Relaxed crystal structures

Mn4Fe3Al (Immm), relaxed in r2SCAN:
{"group": "Immm", "cell": {"a": 3.03, "b": 4.176, "c": 16.408}, "sites": [["Mn", "4i", 0, 0, 0.247], ["Mn", "4j", 0.5, 0, 0.3699], ["Fe", "2a", 0, 0, 0], ["Fe", "4j", 0.5, 0, 0.1188], ["Al", "2c", 0.5, 0.5, 0]]}
